Relaxed surfaces of Zn3MoN4 (Pmn21)

Miller indices refer to the conventional cell with roughly a = 6.5 Å, b = 5.6 Å, c = 5.3 Å. A slab's termination, or an adsorbate's site, needn't be the most stable one. Unless it was free, the lattice is the bulk crystal's, which may come from another functional.

A (110) slab (6 Mo, 24 N and 18 Zn atoms), relaxed in r2SCAN:
48
Lattice="5.2965 0 0 0 8.5933 0 0 0 26.629" pbc="T T F"
N 1.998 8.079 7.374
Zn 0.113 7.855 7.576
N 4.653 6.078 7.774
Zn 2.758 6.371 7.875
N 1.992 2.342 8.441
N 4.519 0.636 8.657
Mo 2.629 0.657 8.652
Zn 0.091 2.358 8.676
N 1.844 5.492 9.375
Mo 5.281 5.475 9.39
Zn 2.635 3.671 9.768
N 4.636 3.75 9.785
N 2.034 0.027 10.359
Zn 0.008 8.551 10.499
N 4.677 6.642 10.731
Zn 2.641 6.768 10.848
Zn 5.276 3.07 11.604
N 2.013 3.157 11.656
Zn 2.63 1.227 11.848
N 4.663 1.173 11.969
N 2.025 6.047 12.634
Zn 5.29 6.13 12.592
Mo 2.63 4.307 12.983
N 4.482 4.311 13.008
N 1.834 0.588 13.621
Mo 5.278 0.592 13.646
Zn 2.642 7.362 14.037
N 4.673 7.446 13.995
N 2.015 3.726 14.66
Zn 5.278 3.672 14.781
N 4.662 1.742 14.973
Zn 2.628 1.829 15.025
Zn 5.289 6.724 15.781
N 2.029 6.85 15.898
Zn 2.657 4.942 16.13
N 4.683 4.872 16.27
N 1.988 1.149 16.844
Zn 5.284 1.228 16.861
Mo 2.632 8.017 17.239
N 4.492 8.001 17.254
Zn 2.739 2.541 17.953
Mo 5.277 4.242 17.977
N 1.871 4.263 17.972
N 4.64 2.557 18.188
Zn 0.11 7.121 18.754
N 2.004 7.415 18.856
Zn 2.761 5.638 19.053
N 4.646 5.413 19.255

A (120) slab (8 Mo, 32 N and 24 Zn atoms), relaxed in r2SCAN:
64
Lattice="5.2965 0 0 0 14.1617 0 0 0 25.757" pbc="T T F"
N 4.629 3.625 7.358
Zn 2.747 3.896 7.541
N 1.977 5.672 7.611
Zn 0.093 5.369 7.723
N 4.649 0.823 8.607
Mo 5.273 2.536 8.699
N 1.858 2.581 8.695
Zn 2.761 0.886 8.871
Mo 2.619 6.404 9.173
N 4.511 6.384 9.163
N 1.986 8.076 9.481
Zn 0.082 8.027 9.691
N 4.673 11.874 10
Zn 0.008 13.75 9.998
Zn 2.777 12.047 10.191
N 2.001 13.836 10.205
N 4.679 3.279 10.358
Zn 2.655 3.395 10.529
N 2.029 5.289 10.62
Zn 0.001 5.16 10.691
Zn 2.641 8.939 11.146
N 4.64 9.04 11.164
N 1.855 10.797 11.345
Mo 5.286 10.811 11.342
N 4.449 0.372 11.849
Mo 2.614 0.395 11.87
N 2.017 2.155 12.026
Zn 5.269 2.235 11.965
Zn 2.61 5.986 12.404
N 4.659 5.892 12.482
Zn 5.288 7.831 12.653
N 2.019 7.886 12.781
N 4.667 11.49 12.976
Zn 2.639 11.545 13.104
N 2.011 13.484 13.275
Zn 5.259 13.39 13.353
N 4.666 3.06 13.731
Zn 2.62 2.98 13.792
N 1.801 4.842 13.908
Mo 5.262 4.82 13.887
Mo 2.638 8.565 14.415
N 4.503 8.579 14.412
N 1.992 10.336 14.593
Zn 5.289 10.437 14.611
Zn 2.649 0.055 15.066
N 4.677 14.087 15.137
Zn 0.007 1.819 15.228
N 2.031 1.935 15.399
N 4.65 5.541 15.552
Zn 0.129 7.33 15.566
Zn 2.656 5.626 15.759
N 2.025 7.502 15.757
Zn 2.73 11.349 16.066
N 4.634 11.3 16.276
N 1.862 12.992 16.594
Mo 5.268 12.972 16.584
Zn 0.113 4.328 16.886
N 4.506 2.633 17.062
Mo 2.625 2.678 17.058
N 2.001 4.392 17.15
Zn 2.741 14.007 18.034
N 4.626 13.705 18.146
Zn 0.099 1.318 18.216
N 1.981 1.59 18.399
